Relaxed surfaces of CuGeInS4 (I-4)

Miller indices refer to the conventional cell with roughly a = 5.3 Å, c = 10.6 Å. A slab's termination, or an adsorbate's site, needn't be the most stable one. Unless it was free, the lattice is the bulk crystal's, which may come from another functional.

A (110) slab (8 Cu, 8 Ge, 8 In and 32 S atoms), relaxed in r2SCAN+rVV10:
56
Lattice="7.3881 0 0 0 10.589 0 0 0 29.1162" pbc="T T F"
S 0.996 5.138 6.846
S 3.546 9.136 6.832
In 2.271 7.197 7.293
S 5.472 1.056 8.381
S 1.809 1.129 8.612
S 5.667 6.59 8.694
Ge 3.716 10.452 8.72
Ge 0.248 5.45 8.954
Cu 7.237 0.178 9.318
Cu 3.794 5.69 9.535
S 1.843 6.854 9.667
S 7.223 3.937 10.548
In 1.86 2.501 10.655
S 3.516 9.335 10.69
In 5.512 7.935 10.82
S 3.899 3.923 10.945
S 0.202 9.265 10.951
S 5.615 1.284 12.39
Cu 7.352 5.152 12.547
Cu 3.698 0.02 12.616
S 1.85 6.484 12.649
Ge 0.01 10.57 12.746
S 1.806 1.313 12.841
Ge 3.668 5.215 12.773
S 5.501 6.498 12.85
In 5.551 2.606 14.464
S 3.872 9.266 14.501
S 0.204 3.977 14.555
S 3.516 3.971 14.616
S 7.184 9.272 14.561
In 1.838 7.901 14.652
S 1.887 1.203 16.267
S 5.582 6.607 16.275
Ge 3.721 10.509 16.343
Ge 7.378 5.276 16.37
S 5.538 1.189 16.467
Cu 3.69 5.315 16.5
Cu 0.036 10.447 16.569
S 1.773 6.578 16.726
S 7.186 3.971 18.165
S 3.489 9.217 18.171
In 1.876 2.641 18.296
S 3.872 4.04 18.426
In 5.528 7.795 18.461
S 0.165 9.232 18.568
S 5.545 1.56 19.449
Cu 3.594 0.396 19.581
Cu 0.151 5.472 19.798
Ge 7.14 0.156 20.163
S 1.721 1.295 20.422
Ge 3.673 5.157 20.396
S 5.579 6.424 20.505
S 1.916 6.351 20.735
In 5.117 1.902 21.823
S 3.842 3.841 22.285
S 6.392 10.433 22.271

A (112) slab (8 Cu, 8 Ge, 8 In and 32 S atoms), relaxed in r2SCAN+rVV10 with the first 20 atoms held:
56
Lattice="7.3881 0 0 0 12.9117 0 0 0 26.6543" pbc="T T F"
In 1.847 1 11.112
Cu 0 4.228 11.112
Ge 3.694 4.228 11.112
In 1.847 7.455 11.112
Cu 0 10.683 11.112
Ge 3.694 10.683 11.112
S 5.605 0.839 13.229
S 5.605 7.295 13.229
S 3.491 4.178 13.32
S 3.491 10.634 13.32
S 0.203 4.252 13.425
S 0.203 10.708 13.425
S 1.783 1.071 13.561
S 1.783 7.526 13.561
In 5.541 3.113 14.141
Ge 0 6.341 14.141
Cu 3.694 6.341 14.141
In 5.541 9.569 14.141
Ge 0 12.797 14.141
Cu 3.694 12.797 14.141
S 1.767 8.548 7.036
S 0.032 0.087 7.104
S 5.587 9.144 7.219
S 5.347 3.25 7.261
S 1.304 3.488 7.303
Ge 7.147 2.08 8.061
In 6.712 5.214 8.143
Ge 7.369 7.894 8.081
Cu 3.293 3.023 8.194
Cu 3.581 8.706 8.228
In 6.336 11.203 8.313
S 1.909 11.616 10.138
S 1.88 5.179 10.218
S 7.127 2.035 10.323
S 3.812 2.171 10.258
S 7.204 8.499 10.292
S 3.94 8.575 10.445
S 5.485 5.4 10.491
S 5.477 11.902 10.504
S 1.958 2.906 16.214
S 7.142 12.684 16.309
S 7.3 6.298 16.405
S 4.116 6.493 16.418
S 3.933 12.792 16.4
S 1.994 9.549 16.465
In 2.116 5.276 16.629
S 5.559 9.679 16.629
S 5.612 3.098 16.721
Cu 0.064 8.514 16.68
Cu 0.191 1.861 17.118
Ge 3.76 1.943 17.19
In 1.868 11.846 17.364
Ge 3.775 8.537 17.515
S 1.354 0.81 19.045
S 3.192 1.698 19.353
S 3.687 8.368 19.559

A (001) slab (6 Cu, 6 Ge, 6 In and 24 S atoms), relaxed in r2SCAN+rVV10 with the first 16 atoms held:
42
Lattice="7.3881 0 0 0 7.3881 0 0 0 30.2235" pbc="T T F"
In 5.541 1.847 12.465
In 1.847 5.541 12.465
S 3.491 1.783 13.808
S 0.203 1.911 13.808
S 7.186 5.477 13.808
S 3.897 5.605 13.808
Cu 0 0 15.112
Ge 3.694 0 15.112
Ge 0 3.694 15.112
Cu 3.694 3.694 15.112
S 5.477 0.203 16.415
S 5.605 3.491 16.415
S 1.783 3.897 16.415
S 1.911 7.186 16.415
In 1.847 1.847 17.759
In 5.541 5.541 17.759
In 5.541 5.541 6.525
S 3.615 5.465 8.439
S 0.079 5.618 8.439
S 4.485 1.818 8.594
S 6.597 1.876 8.594
Ge 3.871 3.792 9.804
Cu 7.359 3.752 9.815
Cu 3.723 7.33 9.815
Ge 7.211 7.29 9.804
S 1.732 0.209 10.985
S 1.962 3.485 10.985
S 5.565 3.978 11.241
S 5.517 7.104 11.241
S 3.977 1.823 18.983
S 7.105 1.871 18.983
S 3.485 5.426 19.24
S 0.209 5.656 19.24
Cu 3.755 0.028 20.411
Ge 7.292 0.178 20.42
Ge 3.79 3.516 20.42
Cu 7.328 3.666 20.411
S 1.876 0.791 21.63
S 1.818 2.903 21.63
S 5.462 3.773 21.784
S 5.62 7.309 21.784
In 5.541 1.847 23.701

A (110) slab (12 Cu, 12 Ge, 12 In and 48 S atoms), relaxed in r2SCAN+rVV10 with the first 26 atoms held:
84
Lattice="7.3881 0 0 0 10.589 0 0 0 36.5043" pbc="T T F"
S 0.203 3.991 14.622
S 3.897 9.285 14.622
S 1.911 1.304 16.203
S 5.605 6.598 16.203
Cu 0 0 16.405
Ge 3.694 0 16.405
Ge 0 5.295 16.405
Cu 3.694 5.295 16.405
S 5.477 1.304 16.608
S 1.783 6.598 16.608
S 7.186 3.991 18.188
S 3.491 9.285 18.188
In 1.847 2.647 18.252
S 3.897 3.991 18.316
In 5.541 7.942 18.252
S 0.203 9.285 18.316
S 5.605 1.304 19.897
S 1.911 6.598 19.897
Ge 0 0 20.099
Cu 3.694 0 20.099
Cu 0 5.295 20.099
Ge 3.694 5.295 20.099
S 1.783 1.304 20.302
S 5.477 6.598 20.302
S 3.491 3.991 21.882
S 7.186 9.285 21.882
S 3.571 9.156 6.837
S 1.018 5.144 6.851
In 2.276 7.22 7.276
S 5.46 1.104 8.369
S 1.82 1.163 8.59
S 5.688 6.621 8.671
Ge 3.718 10.48 8.723
Ge 0.264 5.477 8.954
Cu 7.238 0.235 9.281
Cu 3.799 5.737 9.49
S 1.849 6.9 9.651
In 1.888 2.536 10.633
S 7.247 3.968 10.558
S 3.533 9.373 10.706
In 5.522 7.964 10.795
S 3.92 3.964 10.89
S 0.201 9.316 10.905
S 5.597 1.329 12.433
Cu 7.374 5.168 12.589
S 1.863 6.504 12.614
Ge 0.009 0.038 12.69
Cu 3.714 0.014 12.686
Ge 3.692 5.242 12.727
S 1.823 1.334 12.815
S 5.52 6.526 12.825
In 5.552 2.621 14.531
S 3.502 3.974 14.54
S 7.171 9.335 14.498
In 1.824 7.969 14.576
In 5.564 2.675 21.928
S 0.217 4.04 22.006
In 1.836 7.915 21.974
S 3.886 9.268 21.964
S 1.868 1.232 23.679
S 5.565 6.628 23.69
Cu 3.674 5.308 23.819
Ge 7.379 5.333 23.814
Ge 3.696 10.536 23.777
S 5.525 1.21 23.89
Cu 0.014 10.463 23.915
S 1.791 6.623 24.072
S 7.187 4.021 25.599
S 3.468 9.258 25.614
In 1.866 2.67 25.709
S 3.855 4.079 25.798
In 5.501 7.83 25.872
S 0.141 9.262 25.947
S 5.539 1.606 26.854
Cu 3.59 0.443 27.014
Cu 0.15 5.529 27.224
Ge 7.124 0.182 27.55
S 1.7 1.326 27.834
Ge 3.67 5.185 27.782
S 5.568 6.458 27.914
S 1.928 6.399 28.135
In 5.112 1.926 29.228
S 3.817 3.861 29.667
S 6.37 10.439 29.653

A (112) slab (12 Cu, 12 Ge, 12 In and 48 S atoms), relaxed in r2SCAN+rVV10 with the first 30 atoms held:
84
Lattice="7.3881 0 0 0 12.9117 0 0 0 32.7134" pbc="T T F"
S 3.491 4.178 13.32
S 3.491 10.634 13.32
S 0.203 4.252 13.425
S 0.203 10.708 13.425
S 1.783 1.071 13.561
S 1.783 7.526 13.561
In 5.541 3.113 14.141
Ge 0 6.341 14.141
Cu 3.694 6.341 14.141
In 5.541 9.569 14.141
Ge 0 12.797 14.141
Cu 3.694 12.797 14.141
S 1.911 2.952 16.259
S 7.186 6.292 16.349
S 1.911 9.408 16.259
S 7.186 12.748 16.349
S 3.897 6.366 16.455
S 3.897 12.822 16.455
S 5.477 3.184 16.591
S 5.477 9.64 16.591
Cu 0 1.999 17.171
Ge 3.694 1.999 17.171
In 1.847 5.227 17.171
Cu 0 8.455 17.171
Ge 3.694 8.455 17.171
In 1.847 11.683 17.171
S 5.605 5.066 19.288
S 5.605 11.522 19.288
S 3.491 1.95 19.379
S 3.491 8.406 19.379
S 1.776 8.628 7.021
S 0.012 0.128 7.075
S 5.603 9.175 7.202
S 5.34 3.321 7.252
S 1.304 3.512 7.288
Ge 7.121 2.12 8.029
In 6.777 5.251 8.119
Ge 0.003 7.934 8.062
Cu 3.291 3.069 8.201
Cu 3.597 8.743 8.205
In 6.344 11.235 8.295
S 1.925 11.644 10.127
S 3.788 2.182 10.247
S 1.941 5.207 10.226
S 7.072 2.075 10.295
S 7.221 8.523 10.278
S 3.959 8.588 10.42
S 5.549 5.46 10.465
S 5.477 11.924 10.494
Cu 0.006 10.73 11.028
In 1.77 1.043 11.078
Cu 0.007 4.253 11.078
Ge 3.798 4.258 11.088
In 1.865 7.495 11.118
Ge 3.709 10.68 11.098
S 5.573 0.821 13.235
S 5.575 7.283 13.24
S 0.17 1.939 19.423
S 0.151 8.439 19.481
S 1.796 5.253 19.621
S 1.807 11.713 19.652
Ge 0.006 4.029 20.154
Cu 3.705 4.097 20.159
Ge 7.369 10.543 20.187
Cu 3.724 10.543 20.264
In 5.511 0.883 20.355
In 5.52 7.289 20.379
S 7.13 3.93 22.33
S 1.939 7.062 22.307
S 3.912 4.059 22.45
S 1.99 0.79 22.516
S 7.292 10.469 22.453
S 4.124 10.664 22.533
In 2.111 9.444 22.628
S 5.547 0.937 22.824
Cu 0.051 12.681 22.777
S 5.594 7.26 22.917
Cu 0.168 6.002 23.212
Ge 3.723 6.09 23.307
In 1.845 3.093 23.391
Ge 3.725 12.692 23.637
S 1.302 4.92 25.11
S 3.134 5.81 25.456
S 3.567 12.52 25.675
